Relaxed structures from a DFT study of these cases:
- the reaction Hf* + F* + HBr(g) → HfBr* + HF(g) at the added Hf atom (originally bonded to 6 F) on HfF4(100) with one added HfF4 unit
- the reaction HfBr* + 3 F* → HfF3Br(g) at the added Hf atom (originally bonded to 6 F) on HfF4(100) with one added HfF4 unit
- the reaction Hf* + 4 F* → HfF4(g) at the added Hf atom (originally bonded to 6 F) on HfF4(100) with one added HfF4 unit
- the reaction Hf* + 4 F* + HBr(g) → HfF3Br(g) + HF(g) at the added Hf atom (originally bonded to 6 F) on HfF4(100) with one added HfF4 unit
- the etch reaction HfF4(s) + HBr(g) → HfF3Br(g) + HF(g) of bulk HfF4 (C2/c)
- the reaction Hf* + F* + SiBr4(g) → HfBr* + SiFBr3(g) at the added Hf atom (originally bonded to 6 F) on HfF4(100) with one added HfF4 unit
- the reaction Hf* + 4 F* + SiBr4(g) → HfF3Br(g) + SiFBr3(g) at the added Hf atom (originally bonded to 6 F) on HfF4(100) with one added HfF4 unit
- the added Hf atom (originally bonded to 6 F) carrying 1 Br (the surface has 1 F fewer) on HfF4(100) with one added HfF4 unit

They can include metastable forms and reference structures, such as a clean host or a free molecule. Learned potentials proposed many of the starting structures, and made any amorphous part.

A slab (1 Br, 131 F and 33 Hf atoms), relaxed in r2SCAN+rVV10 with the first 54 atoms held:
165
Lattice="12.5099 0 0 -3.1301 12.1119 0 0 0 35" pbc="T T F"
F 6.862 3.337 6
F -0.847 4.198 6.009
F -0.958 9.393 6
F 3.844 10.254 6.009
F 12.185 1.041 6.611
F 3.534 3.062 6.595
F 4.365 7.097 6.611
F 8.224 9.118 6.595
F 9.27 5.714 6.898
F 1.45 11.769 6.898
F 7.005 0.626 7.086
F -0.815 6.682 7.086
F 9.272 3.13 7.294
F 1.452 9.186 7.294
Hf 7.364 2.529 7.61
Hf 10.753 4.718 7.566
Hf -0.456 8.585 7.61
Hf 2.933 10.774 7.566
F 1.586 2.205 8.095
F 6.276 8.261 8.095
F 4.196 5.037 8.199
F 8.885 11.093 8.199
F 5.468 2.561 8.308
F 10.158 8.617 8.308
F 11.482 2.902 8.389
F 3.661 8.958 8.389
Hf -0.117 1.059 8.47
Hf 3.429 3.119 8.461
Hf 4.573 7.115 8.47
Hf 8.118 9.175 8.461
F 7.421 4.031 8.985
F -0.319 5.206 9.028
F -0.399 10.087 8.985
F 4.371 11.262 9.028
F 1.973 4.347 9.243
F 6.662 10.404 9.243
F 10.512 0.708 9.254
F 3.602 1.217 9.28
F 8.157 1.512 9.276
F 6.129 6.044 9.302
F 2.691 6.764 9.254
F 8.292 7.274 9.28
F 0.337 7.568 9.277
F -1.691 12.1 9.302
F 9.638 5.04 9.384
F 1.818 11.096 9.384
F 0.243 1.979 10.409
F 4.248 3.604 10.396
Hf 7.881 5.522 10.368
Hf 1.084 5.927 10.354
F 4.932 8.034 10.409
F 8.938 9.661 10.396
Hf 0.06 11.578 10.368
Hf 5.774 11.983 10.354
F 7.172 0.333 11.418
F 6.29 4.59 11.42
F 2.769 5.385 11.432
F -0.666 6.397 11.4
F 0.863 9.909 11.367
F 5.279 10.254 11.45
F -1.517 10.652 11.421
F 7.441 11.437 11.422
F 4.658 0.383 11.51
F 2.286 0.936 11.505
F 9.457 1.516 11.521
F 8.683 3.914 11.463
F 0.606 4.204 11.473
F 9.351 6.431 11.518
F 6.974 6.97 11.521
F 1.626 7.548 11.537
F -0.025 0.388 12.273
Hf 0.913 2.27 12.334
Hf 4.389 4.418 12.319
F 4.695 6.429 12.332
Hf 5.606 8.325 12.335
F 7.473 9.126 12.349
Hf 9.068 10.482 12.298
F 2.797 3.074 12.393
F 5.202 2.57 12.73
F 3.613 8.59 12.744
F 9.859 8.627 12.738
F 11.439 2.582 12.774
F 2.6 10.794 12.931
Hf 5.98 0.7 13.125
F 7.567 2.049 13.133
Hf 9.425 2.867 13.133
F 10.338 4.761 13.147
Hf 10.652 6.775 13.128
F -0.267 8.161 13.149
Hf 1.613 8.956 13.07
F -0.114 5.771 13.796
F 0.323 10.409 13.759
F 5.657 4.759 13.949
F 5.596 9.678 13.93
F -2.17 10.842 13.905
F 4.091 0.565 13.993
F 9.732 0.946 14.02
F 1.548 1.146 13.97
F 0.975 3.572 14.004
F 8.04 4.213 13.953
F 3.153 4.918 14.024
F 8.674 6.598 13.986
F 6.27 7.275 14.042
F 7.865 10.931 13.963
F 4.46 11.824 14.015
F 1.914 7.146 14.094
F 2.413 9.458 15.018
Hf -0.657 11.706 15.027
F 6.143 1.406 15.102
F 10.04 3.153 15.07
Hf 1.398 5.315 15.061
Hf 7.152 5.685 15.089
F -1.747 7.345 15.058
Hf 6.161 11.3 15.105
F -0.903 9.716 15.713
F -0.272 4.389 16.039
F 2.821 1.364 16.054
F 6.983 9.685 16.069
F 6.722 3.853 16.177
F 8.834 5.154 16.189
F 5.395 6.025 16.178
F 0.421 6.731 16.156
F 4.502 10.434 16.18
F 1.04 11.307 16.196
F 8.426 0.72 16.271
F 2.152 3.889 16.417
F 2.807 6.298 16.36
F 7.536 7.224 16.438
F -2.186 11.856 16.396
F 7.647 12.048 16.375
Hf 2.582 10.191 16.938
Hf 6.97 1.976 16.999
Hf 10.445 4.099 16.985
F 1.114 8.822 17.041
F 11.333 2.198 17.079
Hf -0.925 8.072 17.056
F 4.934 2.324 17.156
F 9.602 8.495 17.196
F 10.762 6.106 17.281
F 6.253 0 17.404
F 8.761 2.927 17.377
F 3.616 8.516 17.577
Hf 3.029 2.588 17.777
Hf 4.174 6.524 17.825
Hf 12.106 0.456 17.909
F 1.073 1.932 17.93
F 4.091 4.515 17.947
Hf 7.583 8.732 17.912
F -0.895 9.956 18.107
F 8.589 10.552 18.173
F 3.374 0.665 18.4
F 5.935 7.257 18.382
F 6.126 9.803 18.539
F 10.713 4.022 18.838
F -0.367 7.564 18.783
F 1.665 10.502 18.799
F 6.833 2.102 18.868
F -2.044 11.927 19.318
F 10.972 0.803 19.352
F 3.253 6.557 19.454
F 8.281 7.984 19.489
F 2.781 3.029 19.583
Hf -0.181 11.102 19.676
F -0.689 9.691 20.791
Br 3.927 0.353 21.505

A slab (1 Br, 131 F and 33 Hf atoms), relaxed in r2SCAN+rVV10 with the first 54 atoms held:
165
Lattice="12.5099 0 0 -3.1301 12.1119 0 0 0 35" pbc="T T F"
F 6.862 3.337 6
F -0.847 4.198 6.009
F -0.958 9.393 6
F 3.844 10.254 6.009
F 12.185 1.041 6.611
F 3.534 3.062 6.595
F 4.365 7.097 6.611
F 8.224 9.118 6.595
F 9.27 5.714 6.898
F 1.45 11.769 6.898
F 7.005 0.626 7.086
F -0.815 6.682 7.086
F 9.272 3.13 7.294
F 1.452 9.186 7.294
Hf 7.364 2.529 7.61
Hf 10.753 4.718 7.566
Hf -0.456 8.585 7.61
Hf 2.933 10.774 7.566
F 1.586 2.205 8.095
F 6.276 8.261 8.095
F 4.196 5.037 8.199
F 8.885 11.093 8.199
F 5.468 2.561 8.308
F 10.158 8.617 8.308
F 11.482 2.902 8.389
F 3.661 8.958 8.389
Hf -0.117 1.059 8.47
Hf 3.429 3.119 8.461
Hf 4.573 7.115 8.47
Hf 8.118 9.175 8.461
F 7.421 4.031 8.985
F -0.319 5.206 9.028
F -0.399 10.087 8.985
F 4.371 11.262 9.028
F 1.973 4.347 9.243
F 6.662 10.404 9.243
F 10.512 0.708 9.254
F 3.602 1.217 9.28
F 8.157 1.512 9.276
F 6.129 6.044 9.302
F 2.691 6.764 9.254
F 8.292 7.274 9.28
F 0.337 7.568 9.277
F -1.691 12.1 9.302
F 9.638 5.04 9.384
F 1.818 11.096 9.384
F 0.243 1.979 10.409
F 4.248 3.604 10.396
Hf 7.881 5.522 10.368
Hf 1.084 5.927 10.354
F 4.932 8.034 10.409
F 8.938 9.661 10.396
Hf 0.06 11.578 10.368
Hf 5.774 11.983 10.354
F 7.169 0.325 11.418
F 6.287 4.591 11.42
F 2.769 5.389 11.433
F -0.659 6.392 11.409
F 0.859 9.92 11.385
F 5.284 10.254 11.445
F -1.517 10.651 11.419
F 7.447 11.441 11.418
F 4.658 0.385 11.511
F 2.286 0.932 11.508
F 9.456 1.52 11.513
F 8.677 3.915 11.459
F 0.609 4.202 11.475
F 9.351 6.434 11.518
F 6.973 6.968 11.521
F 1.628 7.555 11.527
F -0.019 0.388 12.288
Hf 0.913 2.267 12.341
Hf 4.384 4.419 12.319
F 4.693 6.431 12.336
Hf 5.608 8.325 12.329
F 7.477 9.125 12.345
Hf 9.075 10.481 12.297
F 2.791 3.076 12.388
F 5.188 2.569 12.733
F 3.615 8.594 12.734
F 9.864 8.629 12.736
F 11.437 2.584 12.765
F 2.59 10.794 12.955
Hf 5.974 0.705 13.122
F 7.561 2.057 13.113
Hf 9.423 2.873 13.124
F 10.333 4.764 13.132
Hf 10.652 6.778 13.14
F -0.262 8.151 13.149
Hf 1.617 8.944 13.075
F -0.131 5.766 13.827
F 0.327 10.374 13.81
F 5.66 4.759 13.943
F 5.597 9.686 13.914
F -2.158 10.835 13.912
F 7.871 10.937 13.948
F 4.093 0.543 14.009
F 9.731 0.958 14
F 1.566 1.145 13.987
F 0.965 3.568 14.012
F 8.038 4.209 13.964
F 3.153 4.897 14.031
F 8.67 6.597 13.982
F 6.27 7.281 14.039
F 4.455 11.838 14.009
F 1.922 7.113 14.075
F 2.417 9.398 15.016
F 6.136 1.446 15.089
F 10.05 3.18 15.057
Hf 1.399 5.308 15.078
Hf 7.147 5.689 15.082
F -1.756 7.366 15.064
Hf 6.163 11.309 15.076
Hf -0.654 11.694 15.054
F -0.92 9.735 15.785
F 2.846 1.32 16.103
F -0.256 4.419 16.072
F 6.995 9.706 16.054
F 4.53 10.44 16.148
F 8.428 0.736 16.246
F 6.704 3.865 16.194
F 8.826 5.176 16.194
F 5.388 6.023 16.159
F 0.432 6.779 16.155
F 1.06 11.272 16.225
F 7.644 12.08 16.311
F 2.161 3.842 16.418
F 2.793 6.235 16.38
F 7.528 7.241 16.424
F -2.209 11.868 16.401
Hf 2.639 10.171 16.918
Hf 6.972 1.979 16.99
F 11.327 2.232 17.026
Hf 10.437 4.122 16.977
Hf -0.914 8.088 17.106
F 1.122 8.866 17.113
F 4.93 2.289 17.23
F 9.61 8.497 17.24
F 6.256 0.001 17.325
F 10.769 6.125 17.292
F 8.76 2.943 17.357
F 3.696 8.442 17.388
Hf 3.009 2.556 17.815
Hf 4.192 6.492 17.824
Hf 12.04 0.488 17.87
F 1.041 1.934 17.926
Hf 7.561 8.735 17.902
F 4.081 4.489 17.982
F 8.524 10.575 18.134
F -0.893 9.972 18.217
F 5.961 7.199 18.391
F 3.291 0.634 18.511
F 6.059 9.761 18.499
F 10.705 4.02 18.829
F -0.376 7.566 18.834
F 6.888 2.038 18.865
F 10.81 0.827 19.238
F 3.262 6.626 19.443
F -2.243 11.987 19.361
F 8.251 8.049 19.51
F 2.73 3.026 19.61
Br 2.141 10.301 19.567
Hf -0.439 11.157 19.87
F -1.119 9.849 21.021
F 3.231 0.253 21.211

A slab (1 Br, 131 F and 33 Hf atoms), relaxed in r2SCAN+rVV10 with the first 54 atoms held:
165
Lattice="12.5099 0 0 -3.1301 12.1119 0 0 0 35" pbc="T T F"
F 6.862 3.337 6
F -0.847 4.198 6.009
F -0.958 9.393 6
F 3.844 10.254 6.009
F 12.185 1.041 6.611
F 3.534 3.062 6.595
F 4.365 7.097 6.611
F 8.224 9.118 6.595
F 9.27 5.714 6.898
F 1.45 11.769 6.898
F 7.005 0.626 7.086
F -0.815 6.682 7.086
F 9.272 3.13 7.294
F 1.452 9.186 7.294
Hf 7.364 2.529 7.61
Hf 10.753 4.718 7.566
Hf -0.456 8.585 7.61
Hf 2.933 10.774 7.566
F 1.586 2.205 8.095
F 6.276 8.261 8.095
F 4.196 5.037 8.199
F 8.885 11.093 8.199
F 5.468 2.561 8.308
F 10.158 8.617 8.308
F 11.482 2.902 8.389
F 3.661 8.958 8.389
Hf -0.117 1.059 8.47
Hf 3.429 3.119 8.461
Hf 4.573 7.115 8.47
Hf 8.118 9.175 8.461
F 7.421 4.031 8.985
F -0.319 5.206 9.028
F -0.399 10.087 8.985
F 4.371 11.262 9.028
F 1.973 4.347 9.243
F 6.662 10.404 9.243
F 10.512 0.708 9.254
F 3.602 1.217 9.28
F 8.157 1.512 9.276
F 6.129 6.044 9.302
F 2.691 6.764 9.254
F 8.292 7.274 9.28
F 0.337 7.568 9.277
F -1.691 12.1 9.302
F 9.638 5.04 9.384
F 1.818 11.096 9.384
F 0.243 1.979 10.409
F 4.248 3.604 10.396
Hf 7.881 5.522 10.368
Hf 1.084 5.927 10.354
F 4.932 8.034 10.409
F 8.938 9.661 10.396
Hf 0.06 11.578 10.368
Hf 5.774 11.983 10.354
F 7.139 0.379 11.359
F 8.716 3.879 11.393
F 6.301 4.585 11.43
F 2.773 5.381 11.418
F -0.683 6.417 11.38
F 0.901 9.926 11.362
F -1.527 10.648 11.43
F 7.436 11.425 11.438
F 4.645 0.382 11.529
F 2.273 0.918 11.499
F 9.453 1.49 11.538
F 0.602 4.21 11.476
F 9.335 6.421 11.53
F 6.959 6.963 11.53
F 1.612 7.538 11.546
F 5.266 10.262 11.468
F -0.041 0.381 12.301
Hf 0.917 2.254 12.331
F 2.791 3.057 12.344
Hf 4.381 4.417 12.302
F 4.677 6.436 12.327
Hf 5.589 8.332 12.336
F 7.464 9.116 12.346
Hf 9.071 10.476 12.319
F 5.197 2.582 12.745
F 9.863 8.626 12.731
F 11.439 2.589 12.755
F 3.607 8.617 12.76
F 2.615 10.82 13.032
Hf 5.99 0.714 13.107
F 7.564 2.112 13.145
Hf 9.434 2.887 13.091
F 10.368 4.767 13.114
Hf 10.677 6.787 13.118
Hf 1.599 8.977 13.11
F -0.27 8.185 13.16
F 0.246 10.501 13.639
F 8.042 4.342 13.747
F -0.097 5.779 13.746
F 4.652 11.884 13.722
F 4.118 0.607 14.035
F 1.574 1.123 13.96
F 0.959 3.54 13.992
F 3.143 4.837 13.98
F 5.621 4.785 13.963
F 8.729 6.648 13.994
F 1.934 7.085 14.037
F 6.249 7.243 14.037
F 5.621 9.626 14.005
F -2.214 10.823 13.969
F 7.815 10.859 14.01
F 9.809 1.02 14.06
Hf 1.397 5.295 15.006
Hf 7.194 5.665 14.99
F 2.105 9.397 15.031
Hf -0.605 11.702 15.05
F 6.227 1.258 15.093
F 9.888 3.254 15.059
F -1.67 7.322 15.069
Hf 6.089 11.368 15.053
F -0.776 9.668 15.708
F 6.842 3.718 15.913
F -0.359 4.448 15.939
F 4.221 10.708 15.852
F 2.779 1.383 16.081
F 2.93 6.118 16.183
F 0.537 6.727 16.209
F 7.615 7.413 16.198
F 8.471 0.753 16.306
F 8.754 5.228 16.262
F 1.014 11.333 16.276
F 7.709 12.027 16.261
F 2.045 3.875 16.408
F 5.676 5.893 16.372
F -2.17 11.795 16.427
F 6.529 9.859 16.481
F 3.728 8.356 16.684
F 11.307 2.235 16.93
Hf 6.943 1.994 17.001
F 4.901 2.472 17.041
Hf 10.413 4.137 16.963
Hf -0.792 8.07 17.086
Hf 2.65 10.211 17.098
F 9.653 8.522 17.155
F 10.763 6.141 17.272
F 1.211 8.774 17.301
F 8.755 2.961 17.424
F 6.198 0.14 17.475
Hf 4.207 6.664 17.627
Hf 7.737 8.712 17.722
Hf 12.075 0.532 17.799
Hf 3.008 2.668 17.768
F 1.018 1.983 17.899
F 4.003 4.656 17.974
F 5.89 7.755 18.15
F -0.961 9.935 18.114
F 8.371 10.566 18.189
F 3.31 0.793 18.468
F 3.887 9.969 18.524
F 6.716 2.369 18.833
F 10.809 4.016 18.79
F -0.451 7.544 18.858
F 1.464 10.685 18.866
F 10.854 0.852 19.183
F 3.273 7.007 19.207
F -2.186 11.94 19.228
F 8.131 7.981 19.398
F 2.667 3.158 19.547
Hf -0.31 11.175 19.691
F -0.83 9.742 20.778
Br 3.531 0.473 21.609

A slab (1 Br, 131 F and 33 Hf atoms), relaxed in r2SCAN+rVV10 with the first 54 atoms held:
165
Lattice="12.5099 0 0 -3.1301 12.1119 0 0 0 35" pbc="T T F"
F 6.862 3.337 6
F -0.847 4.198 6.009
F -0.958 9.393 6
F 3.844 10.254 6.009
F 12.185 1.041 6.611
F 3.534 3.062 6.595
F 4.365 7.097 6.611
F 8.224 9.118 6.595
F 9.27 5.714 6.898
F 1.45 11.769 6.898
F 7.005 0.626 7.086
F -0.815 6.682 7.086
F 9.272 3.13 7.294
F 1.452 9.186 7.294
Hf 7.364 2.529 7.61
Hf 10.753 4.718 7.566
Hf -0.456 8.585 7.61
Hf 2.933 10.774 7.566
F 1.586 2.205 8.095
F 6.276 8.261 8.095
F 4.196 5.037 8.199
F 8.885 11.093 8.199
F 5.468 2.561 8.308
F 10.158 8.617 8.308
F 11.482 2.902 8.389
F 3.661 8.958 8.389
Hf -0.117 1.059 8.47
Hf 3.429 3.119 8.461
Hf 4.573 7.115 8.47
Hf 8.118 9.175 8.461
F 7.421 4.031 8.985
F -0.319 5.206 9.028
F -0.399 10.087 8.985
F 4.371 11.262 9.028
F 1.973 4.347 9.243
F 6.662 10.404 9.243
F 10.512 0.708 9.254
F 3.602 1.217 9.28
F 8.157 1.512 9.276
F 6.129 6.044 9.302
F 2.691 6.764 9.254
F 8.292 7.274 9.28
F 0.337 7.568 9.277
F -1.691 12.1 9.302
F 9.638 5.04 9.384
F 1.818 11.096 9.384
F 0.243 1.979 10.409
F 4.248 3.604 10.396
Hf 7.881 5.522 10.368
Hf 1.084 5.927 10.354
F 4.932 8.034 10.409
F 8.938 9.661 10.396
Hf 0.06 11.578 10.368
Hf 5.774 11.983 10.354
F 7.159 0.299 11.413
F 6.272 4.618 11.403
F 2.773 5.4 11.43
F -0.663 6.395 11.407
F 0.891 9.938 11.396
F -1.525 10.65 11.422
F 7.462 11.447 11.417
F 4.684 0.367 11.49
F 2.292 0.924 11.526
F 9.45 1.5 11.54
F 8.631 3.915 11.476
F 0.6 4.21 11.466
F 9.358 6.472 11.47
F 6.974 6.984 11.516
F 1.601 7.567 11.513
F 5.302 10.255 11.453
F -0.005 0.388 12.318
Hf 0.914 2.272 12.326
Hf 4.391 4.43 12.312
Hf 5.601 8.331 12.342
Hf 9.067 10.484 12.321
F 2.783 3.085 12.366
F 4.682 6.451 12.369
F 7.475 9.135 12.381
F 5.202 2.588 12.692
F 11.435 2.568 12.725
F 3.592 8.636 12.71
F 9.871 8.628 12.736
F 10.311 4.749 13.008
Hf 5.968 0.721 13.114
F 7.553 2.073 13.068
Hf 9.435 2.861 13.143
Hf 10.634 6.755 13.086
Hf 1.599 8.939 13.107
F 2.54 10.816 13.127
F -0.259 8.105 13.201
F 0.218 10.386 13.723
F 3.988 0.694 13.867
F 5.729 4.76 13.915
F -0.239 5.719 13.889
F 8.672 6.526 13.927
F 1.937 6.977 13.931
F 5.556 9.673 13.947
F -2.175 10.839 13.939
F 4.508 11.88 13.94
F 1.546 1.217 14.038
F 0.927 3.599 13.964
F 3.208 4.861 14.02
F 6.313 7.286 14.028
F 7.811 10.959 13.986
F 9.719 1.029 14.125
F 8.098 4.122 14.103
F 10.267 3.276 15.016
Hf 1.415 5.3 15.021
F -1.829 7.396 15.028
Hf -0.601 11.776 14.997
F 6.126 1.467 15.063
Hf 7.165 5.687 15.101
F 2.205 9.15 15.082
Hf 6.092 11.307 15.128
F 1.377 11.339 15.685
F -0.812 9.871 15.942
F 0.432 6.845 16.012
F 5.36 6.1 16.092
F 6.812 9.684 16.14
F 4.291 10.513 16.101
F 2.301 3.756 16.164
F -0.122 4.434 16.225
F 8.94 5.231 16.206
F 8.349 0.688 16.303
F 2.952 1.18 16.299
F 6.714 3.951 16.254
F -2.251 11.911 16.252
F 2.723 6.185 16.412
F 7.547 7.227 16.406
F 7.58 12.029 16.436
Hf -0.984 8.066 16.902
F 9.559 8.621 16.917
Hf 6.926 2.004 16.998
Hf 10.486 4.099 16.981
Hf 2.428 10.235 17.012
F 11.327 2.198 17.117
F 4.922 2.397 17.171
F 8.782 2.922 17.205
F 3.612 8.485 17.319
F 1.028 8.767 17.287
F 6.141 0.083 17.44
F 10.914 6.162 17.395
F 1.111 1.916 17.846
Hf 2.995 2.762 17.802
Hf 4.191 6.591 17.772
Hf 12.176 0.431 17.86
F 4.211 4.574 17.936
Hf 7.63 8.737 17.895
F 0.601 11.106 17.892
F 8.656 10.538 18.169
F 5.963 7.297 18.325
F -1.052 8.552 18.721
F 6.259 9.784 18.714
F 6.904 2.186 18.865
F 10.562 4.04 18.85
F -1.789 11.828 19.019
F 3.451 1.304 19.087
F 2.172 3.815 19.137
F 8.45 7.804 19.303
F 3.333 6.675 19.433
F 11.266 0.806 19.451
Br 2.538 10.164 19.752
Hf 0.078 11.387 19.877
F -0.777 10.057 20.871
F 3.778 0.246 21.377

A molecule (1 Br, 3 F and 1 Hf atoms), relaxed in r2SCAN+rVV10:
5
pbc="F F F"
Hf 0.079 -0.022 -0.056
F 0.195 1.145 -1.524
F -0.037 -1.781 -0.704
F 1.656 0.135 0.954
Br -1.893 0.523 1.33
